Relaxed surfaces of Ti7B12Tl2 (P-6m2)

Miller indices refer to the conventional cell with roughly a = 3.1 Å, c = 27.1 Å. A slab's termination, or an adsorbate's site, needn't be the most stable one. Unless it was free, the lattice is the bulk crystal's, which may come from another functional.

A (0001) slab (12 B, 7 Ti and 2 Tl atoms), relaxed in r2SCAN:
21
Lattice="3.0567 0 0 -1.5284 2.6472 0 0 0 38.6543" pbc="T T F"
Tl 0 1.765 7.285
Ti 0 0 9.779
B 1.528 0.882 11.295
B 0 1.765 11.298
Ti 0 0 12.909
B 1.528 0.882 14.517
B 0 1.765 14.517
Ti 0 0 16.125
B 1.528 0.882 17.724
B 0 1.765 17.724
Ti 0 0 19.327
B 1.528 0.882 20.93
B 0 1.765 20.93
Ti 0 0 22.53
B 1.528 0.882 24.138
B 0 1.765 24.138
Ti 0 0 25.745
B 1.528 0.882 27.359
B 0 1.765 27.356
Ti 0 0 28.875
Tl 0 1.765 31.369

A (10-15) slab (60 B, 35 Ti and 10 Tl atoms), relaxed in r2SCAN with the first 60 atoms held:
105
Lattice="3.0567 0 0 1.5284 29.9553 0 0 0 29.8867" pbc="T T F"
B 1.528 27.494 11.635
Ti 3.057 6.231 11.981
Ti 3.057 18.345 12.046
B 1.528 20.179 11.966
B 1.528 4.474 12.1
B 1.528 16.514 12.128
B 3.057 27.105 12.426
Ti 1.528 25.277 12.51
B 3.057 23.449 12.593
Tl 3.057 11.803 12.758
B 3.057 4.093 12.896
B 3.057 16.115 12.915
Ti 1.528 2.253 12.973
Ti 1.528 14.367 13.038
B 3.057 0.417 13.052
B 1.528 23.058 13.384
B 1.528 19.401 13.55
Ti 3.057 21.234 13.469
B 1.528 0.029 13.845
Tl 1.528 8.015 13.844
Ti 1.528 28.149 13.924
B 3.057 26.325 14.009
B 3.057 19.01 14.341
Ti 1.528 5.061 14.356
Ti 1.528 17.175 14.421
B 3.057 3.304 14.474
B 3.057 15.344 14.503
B 1.528 25.935 14.801
Ti 3.057 24.107 14.884
B 1.528 22.279 14.968
Tl 1.528 10.633 15.133
Ti 3.057 1.083 15.348
B 1.528 2.923 15.27
B 1.528 14.945 15.29
Ti 3.057 13.197 15.412
B 3.057 29.203 15.427
Ti 1.528 20.065 15.844
B 3.057 21.889 15.759
B 3.057 18.231 15.925
Tl 3.057 6.846 16.219
B 1.528 28.814 16.219
Ti 3.057 26.98 16.299
B 1.528 25.155 16.384
Ti 3.057 3.892 16.731
B 1.528 17.84 16.716
B 1.528 2.135 16.849
Ti 3.057 16.005 16.796
B 1.528 14.174 16.877
B 3.057 24.765 17.176
B 3.057 21.109 17.342
Ti 1.528 22.937 17.259
Tl 3.057 9.463 17.508
B 3.057 1.754 17.645
B 3.057 13.776 17.665
Ti 3.057 29.869 17.722
Ti 1.528 12.027 17.787
B 1.528 28.033 17.802
B 1.528 20.719 18.134
Ti 3.057 18.895 18.219
B 1.528 17.062 18.3
B 1.528 6.548 7.618
B 3.057 6.343 8.071
Ti 1.528 4.406 8.293
B 3.057 2.729 8.422
B 1.528 2.265 9.027
Ti 3.057 0.448 9.251
B 3.057 28.729 9.369
Ti 1.528 7.343 9.647
B 3.057 5.577 9.715
B 1.528 28.227 9.972
Ti 3.057 26.393 10.201
B 1.528 24.698 10.302
B 1.528 5.208 10.519
B 1.528 1.534 10.677
Ti 3.057 3.382 10.653
B 3.057 24.193 10.914
Tl 3.057 9.468 10.98
Ti 1.528 22.353 11.158
B 3.057 20.666 11.293
B 3.057 1.166 11.475
Ti 3.057 29.302 11.603
B 3.057 27.566 18.482
Ti 1.528 25.858 18.612
Tl 1.528 5.615 18.829
B 3.057 24.019 18.858
Ti 1.528 2.787 19.032
Ti 1.528 14.844 19.127
B 3.057 16.688 19.104
B 3.057 13.024 19.26
B 1.528 23.511 19.468
Ti 3.057 21.813 19.575
B 1.528 19.971 19.811
Ti 3.057 10.857 20.137
B 1.528 12.62 20.053
Tl 1.528 8.215 20.207
B 3.057 19.466 20.424
Ti 1.528 17.773 20.532
B 3.057 15.931 20.766
Tl 3.057 4.161 21.447
B 1.528 15.432 21.365
Ti 3.057 13.74 21.478
B 1.528 11.892 21.696
B 3.057 11.372 22.321
Ti 1.528 9.834 22.59
Tl 3.057 7.012 22.928

A (10-15) slab (60 B, 35 Ti and 10 Tl atoms), relaxed in r2SCAN with the first 40 atoms held:
105
Lattice="3.0567 0 0 1.5284 29.9553 0 0 0 26.4939" pbc="T T F"
Ti 1.528 4.593 11.148
B 3.057 6.432 11.071
B 3.057 18.454 11.09
B 3.057 2.757 11.227
Ti 1.528 16.706 11.213
Ti 3.057 23.574 11.644
B 1.528 25.398 11.559
B 1.528 21.74 11.725
B 1.528 2.368 12.02
Tl 1.528 10.355 12.019
Ti 3.057 0.533 12.1
B 3.057 28.664 12.185
Ti 1.528 7.401 12.531
B 3.057 21.349 12.516
B 3.057 5.644 12.649
Ti 1.528 19.514 12.596
B 3.057 17.684 12.678
B 1.528 28.275 12.976
B 1.528 24.618 13.143
Ti 3.057 26.446 13.059
Tl 1.528 12.973 13.308
B 1.528 5.263 13.445
Ti 3.057 3.423 13.523
B 1.528 17.285 13.465
B 1.528 1.587 13.602
Ti 3.057 15.536 13.588
B 3.057 24.228 13.934
Ti 1.528 22.404 14.019
B 3.057 20.571 14.1
B 3.057 1.198 14.394
Tl 3.057 9.185 14.394
Ti 3.057 29.319 14.474
B 1.528 27.494 14.559
Ti 3.057 6.231 14.906
B 1.528 20.179 14.891
B 1.528 4.474 15.024
Ti 3.057 18.345 14.971
B 1.528 16.514 15.053
Ti 1.528 25.277 15.434
B 3.057 27.105 15.351
B 1.528 1.08 7.549
Ti 3.057 2.716 7.501
Ti 1.528 9.556 7.859
Tl 1.528 15.545 7.85
Ti 1.528 21.889 7.913
B 3.057 23.538 7.864
B 3.057 7.969 7.972
B 3.057 20.122 8.055
B 3.057 0.596 8.172
Ti 3.057 28.729 8.384
B 1.528 27.073 8.494
B 1.528 7.485 8.61
B 1.528 19.648 8.643
B 1.528 3.889 8.844
Ti 3.057 5.722 8.857
Tl 3.057 11.881 8.875
Ti 3.057 17.921 8.864
B 3.057 26.548 9.09
Ti 1.528 24.694 9.22
B 3.057 22.879 9.417
B 3.057 3.511 9.643
Ti 1.528 1.693 9.781
B 1.528 29.8 9.811
Ti 3.057 8.587 10.146
B 1.528 22.502 10.18
B 1.528 6.812 10.282
B 1.528 18.856 10.302
Ti 3.057 20.682 10.287
Tl 3.057 14.264 10.589
B 3.057 29.418 10.603
B 3.057 25.769 10.743
Ti 1.528 27.601 10.731
B 3.057 23.459 15.527
B 3.057 4.098 15.803
Ti 1.528 2.275 15.867
Ti 1.528 14.363 15.942
B 3.057 16.125 15.87
B 3.057 0.435 15.977
Tl 3.057 11.691 15.951
Ti 3.057 21.248 16.337
B 1.528 23.078 16.33
B 1.528 19.426 16.438
B 1.528 0.049 16.777
Ti 1.528 28.139 16.835
B 3.057 26.306 16.99
Ti 1.528 5.08 17.206
B 3.057 19.053 17.202
Tl 1.528 7.947 17.389
Ti 1.528 17.238 17.392
B 3.057 3.367 17.454
B 3.057 15.354 17.502
B 1.528 25.851 17.652
Ti 3.057 24.15 17.753
B 1.528 22.289 17.983
B 1.528 2.907 18.111
B 1.528 14.814 18.121
Ti 3.057 1.191 18.182
Ti 3.057 13.306 18.395
B 3.057 29.257 18.43
B 3.057 21.796 18.57
Tl 1.528 10.679 18.72
Ti 1.528 20.047 18.708
B 3.057 18.387 18.752
B 1.528 29.009 18.875
Tl 3.057 4.462 20.023

A (10-14) slab (60 B, 35 Ti and 10 Tl atoms), relaxed in r2SCAN with the first 35 atoms held:
105
Lattice="3.0567 0 0 0 28.8834 0 0 0 26.9063" pbc="T T F"
B 0 0.197 11.222
Ti 1.528 17.083 11.236
B 1.528 22.143 11.333
B 0 6.833 11.939
B 1.528 28.758 12.043
Ti 1.528 5.006 12.168
B 0 21.818 12.153
Ti 0 26.942 12.276
B 0 3.182 12.398
Ti 1.528 19.996 12.384
B 1.528 25.128 12.509
Tl 1.528 10.82 12.562
B 0 18.178 12.616
B 1.528 2.86 13.219
Ti 1.528 7.918 13.315
B 0 24.804 13.33
Ti 0 1.038 13.45
B 1.528 17.845 13.433
B 0 6.177 13.578
Tl 1.528 13.535 13.632
Ti 1.528 22.993 13.565
Ti 0 16.113 13.699
B 1.528 28.11 13.684
B 0 21.172 13.796
B 1.528 5.862 14.402
B 0 27.787 14.505
Ti 0 4.035 14.631
B 1.528 20.847 14.616
Ti 1.528 25.972 14.739
Ti 0 19.026 14.847
B 1.528 2.212 14.861
Tl 0 9.849 15.025
B 0 24.157 14.972
B 1.528 17.208 15.079
B 0 1.89 15.682
Tl 1.528 12.635 6.916
Ti 0 28.712 7.508
Ti 1.528 21.814 7.623
B 1.528 27.074 7.685
B 0 4.946 7.758
Tl 1.528 15.678 7.779
B 0 20.173 7.8
B 1.528 4.753 8.231
B 0 26.651 8.345
Ti 1.528 9.744 8.368
B 1.528 19.741 8.447
Ti 0 2.888 8.614
B 0 8.217 8.731
Ti 1.528 24.9 8.718
B 1.528 1.101 8.751
Ti 0 18.04 8.805
B 0 23.086 8.865
B 1.528 7.819 9.452
B 0 0.79 9.576
Ti 0 5.983 9.72
B 1.528 22.763 9.69
Tl 0 11.862 9.798
B 1.528 4.134 9.93
Ti 1.528 27.883 9.863
Ti 0 20.966 9.973
B 0 26.067 10.058
B 1.528 19.13 10.158
Tl 0 14.627 10.732
B 0 3.816 10.753
Ti 0 8.914 10.881
B 1.528 25.748 10.868
Ti 1.528 1.983 10.99
B 0 18.813 10.971
B 1.528 7.169 11.117
Ti 0 23.946 11.095
Ti 0 6.958 15.848
B 1.528 23.836 15.781
Ti 1.528 0.095 15.905
B 0 16.843 15.89
B 1.528 5.208 16.031
Ti 0 22.026 15.972
Ti 1.528 15.107 16.128
B 0 27.161 16.15
B 1.528 20.214 16.257
Tl 0 12.48 16.35
B 0 4.885 16.847
Ti 1.528 3.076 17.039
B 1.528 26.841 16.971
B 0 19.905 17.09
Ti 0 25.007 17.177
B 0 1.287 17.322
Ti 1.528 18.038 17.281
B 1.528 23.216 17.461
B 0 16.213 17.561
Tl 1.528 8.871 17.999
B 1.528 0.973 18.144
B 0 22.829 18.15
Ti 1.528 5.957 18.166
B 1.528 15.794 18.269
Ti 0 28.078 18.288
Ti 1.528 21.185 18.392
B 0 4.289 18.575
Ti 0 14.284 18.66
B 1.528 26.222 18.672
B 0 19.284 18.8
B 0 26.021 19.147
B 1.528 3.863 19.219
Tl 1.528 11.676 19.177
B 1.528 19.07 19.254
Ti 0 2.221 19.397

A (10-13) slab (60 B, 35 Ti and 10 Tl atoms), relaxed in r2SCAN with the first 38 atoms held:
105
Lattice="3.0567 0 0 1.5284 28.0214 0 0 0 27.3308" pbc="T T F"
B 1.528 21.405 11.455
B 3.057 24.734 11.519
B 1.528 3.365 11.645
B 3.057 6.7 11.71
Ti 3.057 19.611 11.845
Ti 3.057 1.57 12.034
B 1.528 17.82 12.236
B 1.528 24.483 12.365
B 3.057 27.808 12.427
B 1.528 6.46 12.559
Tl 3.057 10.486 12.829
Ti 3.057 22.7 12.758
Ti 3.057 4.659 12.947
B 3.057 17.561 13.079
B 1.528 20.907 13.148
B 1.528 2.863 13.337
B 1.528 27.558 13.274
Ti 1.528 15.858 13.496
Tl 3.057 13.284 13.656
Ti 3.057 25.771 13.665
Ti 3.057 7.662 13.834
B 3.057 20.655 13.994
B 1.528 23.983 14.057
B 3.057 2.615 14.183
B 1.528 5.95 14.249
Ti 1.528 18.861 14.384
Ti 1.528 0.82 14.573
B 3.057 17.07 14.775
B 3.057 23.733 14.903
B 1.528 27.058 14.966
B 3.057 5.709 15.098
Ti 1.528 21.95 15.297
Tl 1.528 9.735 15.367
Ti 1.528 3.909 15.486
B 1.528 16.81 15.618
B 3.057 20.156 15.687
B 3.057 26.808 15.812
B 3.057 2.113 15.875
Tl 3.057 12.003 7.149
B 1.528 7.748 7.536
B 1.528 1.14 7.643
Tl 3.057 15.118 7.598
Ti 3.057 24.079 7.84
Ti 3.057 6.093 7.92
B 3.057 0.98 8.135
B 3.057 19.068 8.134
B 1.528 22.514 8.167
Ti 1.528 17.567 8.343
B 1.528 4.439 8.363
Ti 3.057 8.997 8.485
Ti 3.057 27.193 8.69
B 3.057 22.109 8.851
B 1.528 25.437 8.986
B 3.057 4.113 9.075
B 1.528 7.377 9.199
Ti 1.528 20.341 9.3
Ti 1.528 2.338 9.514
B 3.057 18.58 9.753
B 3.057 25.191 9.831
B 3.057 0.525 9.887
B 3.057 7.194 10.034
Tl 1.528 11.172 10.003
Ti 1.528 23.439 10.275
Ti 1.528 5.405 10.466
Tl 1.528 14.098 10.559
B 1.528 18.303 10.562
B 3.057 21.63 10.599
B 1.528 0.274 10.736
B 3.057 3.617 10.804
Ti 3.057 16.602 10.963
Ti 1.528 26.505 11.135
Ti 1.528 8.414 11.283
Ti 3.057 15.091 16.049
Ti 1.528 25.035 16.195
Ti 1.528 6.917 16.396
Tl 1.528 12.523 16.441
B 1.528 19.898 16.528
B 3.057 23.244 16.596
B 1.528 1.886 16.729
B 3.057 5.206 16.764
Ti 3.057 18.108 16.864
Ti 3.057 0.081 17.056
B 1.528 16.322 17.296
B 1.528 22.992 17.444
B 3.057 26.348 17.499
B 1.528 4.928 17.572
Ti 3.057 21.178 17.819
Ti 3.057 3.174 18.032
B 3.057 16.111 18.123
B 1.528 19.398 18.257
B 1.528 26.103 18.344
Tl 3.057 8.86 18.368
B 1.528 1.404 18.477
Ti 3.057 24.346 18.641
Ti 1.528 14.49 18.845
Ti 3.057 5.925 18.979
B 3.057 19.066 18.966
B 3.057 1.003 19.163
B 1.528 4.466 19.199
B 1.528 22.535 19.196
Tl 3.057 11.784 19.319
Ti 1.528 17.408 19.406
Ti 3.057 27.457 19.491
B 3.057 22.379 19.688
B 3.057 15.76 19.789

A (10-12) slab (48 B, 28 Ti and 8 Tl atoms), relaxed in r2SCAN with the first 42 atoms held:
84
Lattice="3.0567 0 0 0 27.3891 0 0 0 28.2782" pbc="T T F"
B 0 6.172 11.809
B 1.528 20.451 11.924
Ti 0 25.342 11.989
B 1.528 2.846 12.053
B 0 17.113 12.166
B 1.528 23.599 12.545
Ti 0 1.095 12.608
Tl 0 10.046 12.572
B 1.528 6.012 12.677
Ti 1.528 15.457 12.739
B 0 20.279 12.79
Tl 0 12.909 13.136
Ti 0 4.255 13.23
B 1.528 26.744 13.164
Ti 1.528 18.528 13.344
B 0 23.428 13.41
B 1.528 2.503 13.784
Ti 0 7.327 13.835
B 0 16.782 13.9
Ti 1.528 21.689 13.967
B 0 26.574 14.03
B 1.528 5.661 14.407
B 0 19.939 14.522
Ti 1.528 24.831 14.586
B 0 2.334 14.65
B 1.528 16.601 14.763
B 0 23.087 15.142
Ti 1.528 0.583 15.205
Tl 1.528 9.534 15.17
B 0 5.5 15.274
Ti 0 14.945 15.336
B 1.528 19.767 15.387
Tl 1.528 12.397 15.734
Ti 1.528 3.744 15.828
B 0 26.233 15.762
Ti 0 18.017 15.942
B 1.528 22.916 16.007
B 0 1.991 16.382
Ti 1.528 6.815 16.433
B 1.528 16.27 16.497
Ti 0 21.177 16.564
B 1.528 26.062 16.627
B 1.528 24.492 7.677
B 0 24.396 8.167
B 1.528 3.429 8.888
Ti 1.528 22.582 8.88
B 0 3.273 9.392
B 0 20.991 9.429
B 1.528 6.647 9.52
Ti 1.528 25.796 9.496
B 0 6.611 10.047
B 0 24.06 9.952
Ti 1.528 1.557 10.107
B 1.528 20.691 10.13
B 0 27.237 10.573
Ti 1.528 4.755 10.662
Ti 0 19.008 10.838
B 1.528 23.905 10.825
B 0 2.99 11.184
Ti 1.528 7.861 11.332
B 1.528 17.379 11.4
Ti 0 22.183 11.421
B 1.528 27.072 11.429
B 0 5.155 17.002
Ti 0 24.345 17.097
B 1.528 19.486 17.21
B 1.528 1.847 17.254
B 0 16.094 17.377
Ti 0 0.086 17.719
B 1.528 4.978 17.874
Ti 1.528 14.414 17.913
B 0 19.174 17.926
Tl 0 8.98 18.061
Ti 0 3.285 18.263
B 1.528 25.722 18.404
Ti 1.528 17.539 18.463
Tl 0 11.845 18.636
B 0 25.625 18.912
Ti 0 6.302 18.983
B 0 15.818 19.167
B 1.528 15.465 19.897
Ti 0 14.018 20.515
Tl 1.528 8.214 20.956
Tl 1.528 11.362 21.612

A (10-13) slab (60 B, 35 Ti and 10 Tl atoms), relaxed in r2SCAN with the first 64 atoms held:
105
Lattice="3.0567 0 0 1.5284 28.0214 0 0 0 30.979" pbc="T T F"
B 1.528 6.46 11.65
Ti 3.057 22.7 11.849
Tl 3.057 10.486 11.92
Ti 3.057 4.659 12.038
B 3.057 17.561 12.17
B 1.528 20.907 12.239
B 1.528 2.863 12.427
B 1.528 27.558 12.364
Ti 1.528 15.858 12.587
Tl 3.057 13.284 12.747
Ti 3.057 25.771 12.756
Ti 3.057 7.662 12.925
B 3.057 20.655 13.085
B 1.528 23.983 13.148
B 3.057 2.615 13.274
B 1.528 5.95 13.339
Ti 1.528 18.861 13.474
Ti 1.528 0.82 13.664
B 3.057 17.07 13.865
B 3.057 23.733 13.994
B 1.528 27.058 14.057
B 3.057 5.709 14.188
Ti 1.528 21.95 14.387
Tl 1.528 9.735 14.458
Ti 1.528 3.909 14.577
B 1.528 16.81 14.709
B 3.057 20.156 14.777
B 3.057 26.808 14.903
B 3.057 2.113 14.966
Ti 3.057 15.108 15.126
Tl 1.528 12.534 15.285
Ti 1.528 25.02 15.295
Ti 1.528 6.911 15.464
B 1.528 19.905 15.623
B 3.057 23.233 15.687
B 1.528 1.865 15.813
B 3.057 5.2 15.878
Ti 3.057 18.11 16.013
Ti 3.057 0.07 16.202
B 1.528 16.32 16.404
B 1.528 22.983 16.533
B 3.057 26.308 16.595
B 1.528 4.959 16.727
Ti 3.057 21.199 16.926
Tl 3.057 8.985 16.997
Ti 3.057 3.159 17.115
B 3.057 16.06 17.247
B 1.528 19.406 17.316
B 1.528 26.058 17.442
B 1.528 1.363 17.505
Ti 1.528 14.358 17.665
Tl 3.057 11.784 17.824
Ti 3.057 24.27 17.833
Ti 3.057 6.161 18.002
B 3.057 19.154 18.162
B 1.528 22.483 18.225
B 3.057 1.114 18.351
B 1.528 4.449 18.417
Ti 1.528 17.36 18.552
Ti 3.057 27.341 18.741
B 3.057 15.57 18.943
B 3.057 22.232 19.072
B 1.528 25.557 19.134
B 3.057 4.209 19.266
B 1.528 4.188 7.64
B 3.057 3.984 8.111
B 1.528 7.361 8.574
Ti 1.528 2.158 8.684
B 3.057 0.555 9.089
B 3.057 7.28 9.09
Ti 1.528 5.369 9.54
B 1.528 0.186 9.769
B 3.057 3.545 9.874
Ti 1.528 26.465 10.288
Ti 1.528 8.43 10.478
B 1.528 3.322 10.735
B 3.057 24.83 10.674
B 3.057 6.714 10.804
Ti 3.057 1.546 11.176
B 1.528 24.433 11.358
B 3.057 27.776 11.517
B 1.528 17.765 11.623
Ti 1.528 20.453 19.414
Ti 1.528 2.464 19.497
Tl 1.528 8.163 19.812
B 1.528 15.297 19.77
B 3.057 18.685 19.847
B 3.057 25.22 19.886
Ti 3.057 13.598 20.276
Ti 1.528 23.56 20.294
Ti 1.528 5.42 20.495
Tl 1.528 10.96 20.641
B 1.528 18.45 20.693
B 3.057 21.791 20.836
Ti 3.057 16.625 21.037
B 1.528 14.872 21.493
B 1.528 21.395 21.518
Ti 3.057 19.76 21.915
B 3.057 14.635 22.358
B 1.528 17.999 22.444
Tl 3.057 7.204 22.62
Ti 1.528 12.938 22.714
B 3.057 17.628 23.135
Tl 3.057 10.291 23.538
Ti 1.528 16.02 23.472

A (10-11) slab (48 B, 28 Ti and 8 Tl atoms), relaxed in r2SCAN with the first 36 atoms held:
84
Lattice="3.0567 0 0 1.5284 27.0026 0 0 0 27.1697" pbc="T T F"
B 3.057 0.904 11.491
Tl 1.528 11.314 11.63
Ti 3.057 19.832 11.583
B 3.057 4.098 11.806
Tl 1.528 14.218 11.916
Ti 3.057 23.037 11.898
B 3.057 7.309 12.122
Ti 3.057 26.224 12.212
B 1.528 18.147 12.303
Ti 1.528 2.408 12.526
B 1.528 21.349 12.619
Ti 1.528 5.614 12.842
B 1.528 24.542 12.933
Ti 1.528 8.729 13.149
B 3.057 0.73 13.248
B 3.057 18.05 13.181
B 3.057 21.261 13.497
B 3.057 3.923 13.562
B 3.057 24.455 13.812
B 3.057 7.126 13.878
Ti 1.528 16.457 13.91
B 1.528 0.644 14.126
Ti 1.528 19.572 14.217
Tl 3.057 11.054 14.265
B 1.528 3.838 14.441
Ti 1.528 22.778 14.533
Tl 3.057 13.959 14.551
B 1.528 7.049 14.757
Ti 1.528 25.964 14.847
B 3.057 17.887 14.938
Ti 3.057 2.149 15.161
B 3.057 21.09 15.253
Ti 3.057 5.354 15.477
B 3.057 24.283 15.568
Ti 3.057 8.47 15.783
B 1.528 17.791 15.815
B 1.528 21.757 7.655
B 1.528 25.042 7.976
B 3.057 21.653 8.16
B 3.057 25.043 8.501
B 3.057 4.388 8.601
B 3.057 7.646 8.92
B 1.528 4.28 9.118
Ti 1.528 19.976 9.053
Ti 1.528 23.268 9.298
B 1.528 7.664 9.449
Ti 1.528 26.492 9.681
B 3.057 18.437 9.756
Ti 3.057 2.638 9.993
B 3.057 21.552 9.972
Ti 3.057 5.875 10.24
B 3.057 24.814 10.299
B 1.528 18.208 10.479
B 1.528 0.986 10.632
Ti 3.057 9.029 10.606
B 1.528 4.165 10.928
B 1.528 21.488 10.863
B 1.528 7.413 11.249
B 1.528 24.719 11.174
Ti 3.057 16.723 11.333
B 1.528 0.473 15.876
B 1.528 21.011 16.134
B 1.528 3.67 16.207
B 1.528 24.171 16.446
B 1.528 6.872 16.509
Ti 3.057 16.176 16.529
B 3.057 0.385 16.747
Ti 3.057 19.287 16.777
Ti 3.057 22.523 16.995
B 3.057 3.604 17.084
Tl 1.528 10.773 17.191
B 3.057 6.781 17.393
Ti 3.057 25.725 17.395
Tl 1.528 13.68 17.494
B 1.528 17.699 17.63
Ti 1.528 1.891 17.711
Ti 1.528 5.135 17.949
Ti 1.528 8.2 18.374
B 3.057 17.433 18.39
B 3.057 0.208 18.551
B 1.528 0.163 19.071
Ti 1.528 16.028 19.141
Tl 3.057 10.303 20.147
Tl 3.057 13.503 20.496

A (10-10) slab (48 B, 28 Ti and 8 Tl atoms), relaxed in r2SCAN with the first 42 atoms held:
84
Lattice="3.0567 0 0 0 26.8725 0 0 0 26.1712" pbc="T T F"
B 1.528 1.603 10.88
B 1.528 4.813 10.88
B 1.528 8.04 10.88
B 1.528 18.833 10.88
B 1.528 22.06 10.88
B 1.528 25.269 10.88
Ti 0 0 11.762
Ti 0 3.202 11.762
Ti 0 6.423 11.762
Ti 0 9.554 11.762
Ti 0 17.319 11.762
Ti 0 20.449 11.762
Ti 0 23.67 11.762
B 1.528 1.603 12.644
B 1.528 4.811 12.644
B 1.528 8.03 12.644
Tl 1.528 11.977 12.644
Tl 1.528 14.895 12.644
B 1.528 18.843 12.644
B 1.528 22.061 12.644
B 1.528 25.269 12.644
B 0 1.603 13.527
B 0 4.813 13.527
B 0 8.04 13.527
B 0 18.833 13.527
B 0 22.06 13.527
B 0 25.269 13.527
Ti 1.528 0 14.409
Ti 1.528 3.202 14.409
Ti 1.528 6.423 14.409
Ti 1.528 9.554 14.409
Ti 1.528 17.319 14.409
Ti 1.528 20.449 14.409
Ti 1.528 23.67 14.409
B 0 1.603 15.292
B 0 4.811 15.292
B 0 8.03 15.292
Tl 0 11.977 15.292
Tl 0 14.895 15.292
B 0 18.843 15.292
B 0 22.061 15.292
B 0 25.269 15.292
B 1.528 22.064 7.645
B 1.528 4.785 7.661
B 1.528 8.008 7.65
B 1.528 18.819 7.665
B 1.528 25.313 7.662
B 0 4.721 8.189
B 0 8.097 8.178
B 0 18.746 8.187
B 0 22.067 8.192
B 0 25.361 8.189
Ti 1.528 0.033 9.221
Ti 1.528 3.18 9.219
Ti 1.528 6.411 9.154
Ti 1.528 9.572 9.176
Ti 1.528 17.268 9.203
Ti 1.528 20.433 9.16
Ti 1.528 23.692 9.156
Tl 0 11.993 9.436
Tl 0 14.844 9.444
B 0 1.605 10.02
B 0 4.788 10
B 0 8.05 10
B 0 18.816 10.002
B 0 22.063 9.997
B 0 25.294 10.002
B 1.528 1.601 16.165
B 1.528 4.838 16.176
B 1.528 8.034 16.179
B 1.528 18.847 16.182
B 1.528 22.056 16.18
B 1.528 25.241 16.177
Ti 0 6.443 16.89
Ti 0 20.444 16.904
Ti 0 23.653 16.895
Ti 0 0.008 16.973
Ti 0 3.196 16.974
Ti 0 9.574 16.973
Ti 0 17.295 16.97
B 1.528 1.605 17.977
Tl 1.528 11.88 18.327
Tl 1.528 14.988 18.325
B 0 1.61 18.498
